Relaxed surfaces of ZrNi4P2 (P42/mnm)

Miller indices refer to the conventional cell with roughly a = 6.9 Å, c = 3.5 Å. A slab's termination, or an adsorbate's site, needn't be the most stable one. Unless it was free, the lattice is the bulk crystal's, which may come from another functional.

A (101) slab (64 Ni, 32 P and 16 Zr atoms), relaxed in r2SCAN:
112
Lattice="7.7531 0 0 0 13.7893 0 0 0 28.1449" pbc="T T F"
Ni 6.898 7.979 7.748
Ni 3.023 9.255 7.753
Ni 5.912 5.799 8.272
Ni 2.034 11.434 8.273
P 1.16 8.366 8.357
P 5.039 8.873 8.359
P 0.85 1.479 8.521
P 4.73 1.964 8.519
Ni 4.348 4.063 8.912
Ni 0.465 6.293 8.89
Ni 4.342 10.944 8.893
Ni 0.47 13.169 8.913
Zr 3.155 0.029 9.334
Zr 7.03 3.415 9.338
Zr 3.251 6.948 9.445
Zr 7.131 10.292 9.441
Ni 6.171 0.659 9.707
Ni 2.293 2.785 9.707
Ni 6.099 7.506 9.963
Ni 2.223 9.733 9.967
P 1.563 4.869 10.084
P 5.443 12.366 10.088
P 5.364 5.412 10.294
P 1.492 11.827 10.296
Ni 0.684 8.014 10.637
Ni 4.56 9.223 10.641
Ni 0.688 1.189 10.72
Ni 4.565 2.253 10.717
Ni 7.436 5.713 11.149
Ni 3.491 4.538 11.161
Ni 3.564 11.523 11.158
Ni 7.372 12.697 11.17
P 2.692 1.522 11.626
P 6.568 1.922 11.628
P 6.575 8.851 11.65
P 2.698 8.388 11.652
Ni 5.87 10.951 11.95
Ni 5.88 4.024 11.973
Ni 1.99 6.284 11.951
Ni 2.009 13.213 11.972
Zr 0.993 3.463 12.473
Zr 4.852 6.893 12.519
Zr 0.974 10.344 12.52
Zr 4.867 13.773 12.475
Ni 7.714 0.58 13.035
Ni 3.843 2.864 13.026
Ni 7.735 7.474 13.002
Ni 3.853 9.764 13.013
P 3.147 4.965 13.364
P 7.033 5.379 13.363
P 3.147 11.847 13.375
P 7.015 12.281 13.374
Ni 2.314 1.136 13.818
Ni 6.193 2.314 13.82
Ni 2.315 8.038 13.816
Ni 6.189 9.193 13.815
Ni 5.163 4.596 14.33
Ni 1.284 5.751 14.329
Ni 5.159 11.475 14.325
Ni 1.285 12.653 14.327
P 4.337 1.509 14.771
P 0.452 1.942 14.77
P 4.319 8.41 14.782
P 0.452 8.825 14.781
Ni 7.499 4.026 15.132
Ni 3.617 6.315 15.143
Ni 7.509 10.925 15.119
Ni 3.638 13.209 15.11
Zr 2.626 3.445 15.625
Zr 6.5 6.897 15.626
Zr 6.485 0.017 15.67
Zr 2.606 10.326 15.672
Ni 1.59 0.576 16.173
Ni 5.482 2.838 16.195
Ni 1.609 7.505 16.194
Ni 5.472 9.765 16.172
P 4.777 4.938 16.495
P 0.902 5.402 16.493
P 4.785 11.867 16.517
P 0.908 12.267 16.519
Ni 3.98 1.092 16.975
Ni 0.035 2.266 16.987
Ni 3.916 8.076 16.996
Ni 0.108 9.252 16.984
Ni 6.787 11.536 17.428
Ni 2.912 12.6 17.425
Ni 6.792 4.566 17.504
Ni 2.915 5.775 17.508
P 2.107 1.963 17.849
P 5.988 8.377 17.851
P 5.909 1.424 18.057
P 2.036 8.92 18.061
Ni 1.376 4.056 18.178
Ni 5.253 6.283 18.182
Ni 1.306 11.005 18.438
Ni 5.181 13.13 18.438
Zr 4.221 3.497 18.704
Zr 0.348 6.841 18.7
Zr 4.322 10.374 18.807
Zr 0.444 13.76 18.81
Ni 3.13 0.621 19.231
Ni 7.004 9.727 19.233
Ni 7.01 2.846 19.252
Ni 3.134 7.496 19.255
P 6.623 11.825 19.626
P 2.749 12.31 19.624
P 6.313 4.916 19.786
P 2.439 5.424 19.788
Ni 1.565 2.355 19.872
Ni 5.441 7.991 19.873
Ni 0.576 4.534 20.392
Ni 4.455 5.81 20.397

A (101) slab with Ni8P4 beyond the crystal's formula (32 Ni, 16 P and 6 Zr atoms), relaxed in r2SCAN:
54
Lattice="6.8947 0 0 0 7.7531 0 0 0 26.5692" pbc="T T F"
Ni 3.92 0.558 7.781
Ni 6.422 4.435 7.781
P 1.599 3.874 7.877
P 1.848 7.751 7.877
Ni 4.53 2.978 8.408
Ni 5.812 6.855 8.408
Ni 2.236 2.013 8.79
Ni 1.212 5.89 8.79
P 5.45 1.156 9.169
P 4.892 5.032 9.169
Ni 0.585 0.419 9.628
Ni 2.862 4.295 9.628
Zr 6.877 3.256 10.118
Zr 3.465 7.132 10.118
Ni 4.004 2.205 10.683
Ni 6.338 6.082 10.683
P 1.92 1.539 11.017
P 1.528 5.416 11.017
Ni 5.748 0.68 11.405
Ni 4.594 4.557 11.405
Ni 2.289 3.543 11.988
Ni 1.158 7.42 11.988
P 5.376 2.7 12.394
P 4.966 6.576 12.394
Ni 0.573 1.999 12.77
Ni 2.874 5.875 12.77
Zr 3.447 0.989 13.285
Zr 0 4.865 13.285
Ni 4.02 3.855 13.8
Ni 6.322 7.732 13.8
P 1.929 3.154 14.175
P 1.518 7.031 14.175
Ni 5.736 2.311 14.582
Ni 4.606 6.187 14.582
Ni 1.147 1.297 15.164
Ni 2.301 5.174 15.164
P 4.975 0.438 15.552
P 5.367 4.315 15.552
Ni 0.557 3.649 15.886
Ni 2.89 7.525 15.886
Zr 3.43 2.598 16.452
Zr 0.018 6.475 16.452
Ni 6.31 1.559 16.941
Ni 4.032 5.435 16.941
P 1.445 0.822 17.4
P 2.003 4.698 17.4
Ni 5.683 3.841 17.779
Ni 4.659 7.717 17.779
Ni 1.082 2.876 18.161
Ni 2.365 6.752 18.161
P 5.047 1.98 18.693
P 5.295 5.856 18.693
Ni 2.975 1.419 18.788
Ni 0.472 5.296 18.788

A (101) slab with Ni6P4 beyond the crystal's formula (30 Ni, 16 P and 6 Zr atoms), relaxed in r2SCAN:
52
Lattice="6.8947 0 0 0 7.7531 0 0 0 26.5692" pbc="T T F"
Ni 3.861 6.635 7.785
P 1.891 2.239 7.912
P 1.79 6.025 7.886
Ni 4.338 1.421 8.386
Ni 5.764 5.259 8.426
Ni 2.198 0.316 8.82
Ni 1.141 4.141 8.786
P 5.412 7.365 9.115
P 5.03 3.356 9.176
Ni 0.548 6.513 9.619
Ni 2.906 2.741 9.748
Zr 0.003 1.638 10.046
Zr 3.48 5.486 10.097
Ni 3.989 0.591 10.679
Ni 6.339 4.466 10.681
P 1.498 3.79 11.044
P 1.897 7.669 11.016
Ni 4.623 2.943 11.447
Ni 5.737 6.817 11.389
Ni 2.288 1.918 12.016
Ni 1.162 5.802 11.985
P 5.383 1.078 12.379
P 4.971 4.969 12.388
Ni 0.561 0.375 12.766
Ni 2.877 4.263 12.773
Zr 0 3.244 13.285
Zr 3.447 7.12 13.285
Ni 4.018 2.224 13.796
Ni 6.333 6.112 13.803
P 1.924 1.518 14.182
P 1.512 5.409 14.19
Ni 5.733 0.685 14.584
Ni 4.607 4.569 14.554
Ni 2.272 3.544 15.122
Ni 1.158 7.423 15.181
P 5.397 2.697 15.525
P 4.998 6.571 15.554
Ni 0.555 2.021 15.888
Ni 2.905 5.896 15.89
Zr 3.415 1.001 16.473
Zr 6.892 4.849 16.523
Ni 3.988 3.746 16.821
Ni 6.347 7.727 16.95
P 1.865 3.131 17.393
P 1.483 6.875 17.454
Ni 4.697 6.171 17.749
Ni 5.754 2.346 17.783
Ni 1.13 1.228 18.143
Ni 2.556 5.066 18.183
P 5.105 0.462 18.683
P 5.004 4.248 18.657
Ni 3.034 7.605 18.784

A (101) slab with Ni14P6 beyond the crystal's formula (62 Ni, 30 P and 12 Zr atoms), relaxed in r2SCAN:
104
Lattice="7.7531 0 0 0 13.7893 0 0 0 26.5692" pbc="T T F"
Ni 4.477 0.481 7.782
Ni 4.458 7.345 7.784
Ni 0.549 9.859 7.816
P 3.853 5.274 7.918
P 0.018 11.955 7.887
P 3.881 12.221 7.873
Ni 6.892 1.057 8.433
Ni 6.821 7.969 8.448
Ni 2.949 9.224 8.413
Ni 3.038 2.321 8.45
Ni 2.027 11.556 8.776
Ni 5.907 12.575 8.798
Ni 2.045 4.587 8.943
Ni 5.847 5.751 8.949
P 1.136 8.249 9.134
P 1.114 1.61 9.156
P 5.104 2.01 9.166
P 4.999 8.91 9.177
Ni 4.332 4.004 9.644
Ni 0.363 6.248 9.631
Ni 4.281 10.937 9.616
Ni 0.464 13.234 9.625
Zr 3.236 0.053 10.103
Zr 3.254 6.894 10.119
Zr 7.138 10.323 10.117
Zr 7.137 3.449 10.151
Ni 6.09 0.551 10.689
Ni 2.209 2.876 10.709
Ni 6.085 7.47 10.716
Ni 2.197 9.779 10.666
P 1.503 4.965 11.033
P 1.546 11.871 11.007
P 5.413 12.261 11.011
P 5.413 5.359 11.057
Ni 0.686 1.136 11.41
Ni 4.567 2.295 11.424
Ni 0.677 8.04 11.394
Ni 4.549 9.2 11.398
Ni 3.534 4.588 11.98
Ni 7.407 5.754 12.001
Ni 3.542 11.506 11.978
Ni 7.426 12.632 11.976
P 2.697 1.51 12.404
P 6.591 1.929 12.395
P 2.694 8.413 12.383
P 6.575 8.834 12.407
Ni 5.887 4.014 12.786
Ni 1.997 6.315 12.759
Ni 5.872 10.922 12.764
Ni 1.999 13.211 12.774
Zr 4.865 0 13.285
Zr 0.993 3.445 13.3
Zr 4.865 6.895 13.285
Zr 0.985 10.344 13.27
Ni 7.731 0.578 13.795
Ni 3.859 2.867 13.806
Ni 7.734 7.475 13.811
Ni 3.844 9.776 13.783
P 3.155 4.955 14.162
P 7.037 5.376 14.186
P 3.14 11.86 14.174
P 7.034 12.279 14.165
Ni 2.304 1.158 14.593
Ni 6.188 2.284 14.591
Ni 2.323 8.036 14.568
Ni 6.196 9.201 14.589
Ni 5.163 11.495 15.145
Ni 5.181 4.589 15.171
Ni 1.3 5.749 15.175
Ni 1.291 12.653 15.159
P 4.317 8.43 15.512
P 0.474 8.824 15.536
P 4.317 1.528 15.559
P 0.432 1.919 15.563
Ni 7.533 4.01 15.903
Ni 3.645 6.32 15.853
Ni 7.522 10.913 15.86
Ni 3.641 13.238 15.88
Zr 6.477 6.895 16.45
Zr 2.593 10.341 16.418
Zr 2.593 3.467 16.452
Zr 6.495 13.736 16.466
Ni 1.513 0.556 16.944
Ni 1.614 7.541 16.939
Ni 5.398 9.786 16.925
Ni 5.449 2.852 16.953
P 4.731 4.88 17.392
P 0.841 5.541 17.436
P 4.627 11.78 17.403
P 0.863 12.179 17.413
Ni 3.884 8.039 17.62
Ni 7.686 9.202 17.627
Ni 3.824 1.214 17.771
Ni 7.704 2.234 17.793
Ni 2.91 5.821 18.121
Ni 6.693 11.468 18.119
Ni 2.839 12.732 18.136
Ni 6.781 4.566 18.156
P 5.85 1.568 18.696
P 1.96 1.834 18.682
P 5.878 8.516 18.652
Ni 1.428 3.93 18.753
Ni 5.273 6.444 18.786
Ni 5.253 13.308 18.787
